Relaxed structures from a DFT study of gaseous Ni(CO)3(py); name: tricarbonyl(pyridine)nickel

They can include metastable forms and fragments. An ion may have rearranged or come apart. Learned potentials proposed many of the starting structures.

The neutral form of Ni(CO)3(py) (8 C, 5 H, 1 N, 1 Ni and 3 O atoms, singlet), relaxed in ωB97X-D3(BJ):
18
pbc="F F F"
Ni 0.752 1.34 -1.304
C 1.427 0.37 -2.677
O 1.868 -0.196 -3.566
C -0.571 2.442 -1.851
O -1.37 3.167 -2.231
C 2.034 2.229 -0.382
O 2.851 2.815 0.16
C 0.725 -1.004 0.542
C 0.264 -1.955 1.448
C -1.069 -1.904 1.854
C -1.884 -0.901 1.332
C -1.335 0.008 0.431
N -0.056 -0.039 0.041
H 1.761 -1.006 0.197
H 0.946 -2.721 1.825
H -1.465 -2.634 2.564
H -2.936 -0.817 1.616
H -1.942 0.807 0

The cation of Ni(CO)3(py) (8 C, 5 H, 1 N, 1 Ni and 3 O atoms, charge +1, doublet), relaxed in ωB97X-D3(BJ):
18
pbc="F F F"
Ni 0.799 1.325 -1.077
C 1.858 0.248 -2.329
O 2.388 -0.35 -3.121
C -0.755 2.257 -1.829
O -1.623 2.744 -2.352
C 2.017 2.842 -0.784
O 2.713 3.696 -0.561
C 0.604 -1.225 0.37
C 0.117 -2.169 1.264
C -1.122 -1.947 1.866
C -1.823 -0.784 1.548
C -1.262 0.109 0.644
N -0.069 -0.102 0.061
H 1.57 -1.37 -0.119
H 0.703 -3.065 1.479
H -1.536 -2.672 2.572
H -2.796 -0.565 1.992
H -1.786 1.028 0.375

The anion of Ni(CO)3(py) (8 C, 5 H, 1 N, 1 Ni and 3 O atoms, charge -1, doublet), relaxed in ωB97X-D3(BJ):
18
pbc="F F F"
Ni 0.788 1.427 -1.197
C 2.571 1.223 -1.005
O 3.707 1.105 -0.881
C 0.204 1.022 -2.855
O -0.169 0.778 -3.914
C 0.226 3.039 -0.649
O -0.122 4.083 -0.314
C 0.207 -1.326 -0.203
C -0.298 -2.332 0.585
C -1.125 -2.034 1.712
C -1.369 -0.641 1.935
C -0.828 0.309 1.102
N -0.029 0.021 0.012
H 0.839 -1.559 -1.065
H -0.051 -3.369 0.328
H -1.54 -2.812 2.357
H -1.991 -0.306 2.773
H -1.019 1.371 1.279
